Relaxed crystal structures

Mn2CoNiSb2 (P-4m2), relaxed in PBE:
{"group": "P-4m2", "cell": {"a": 4.14, "c": 5.863}, "sites": [["Co", "1a", 0, 0, 0], ["Ni", "1c", 0.5, 0.5, 0.5], ["Mn", "2g", 0, 0.5, 0.2481], ["Sb", "2g", 0, 0.5, 0.7534]]}

Mn2NiCuSb2 (P-4m2), relaxed in PBE:
{"group": "P-4m2", "cell": {"a": 4.24, "c": 6.032}, "sites": [["Cu", "1a", 0, 0, 0], ["Ni", "1c", 0.5, 0.5, 0.5], ["Mn", "2g", 0, 0.5, 0.2578], ["Sb", "2g", 0, 0.5, 0.7435]]}
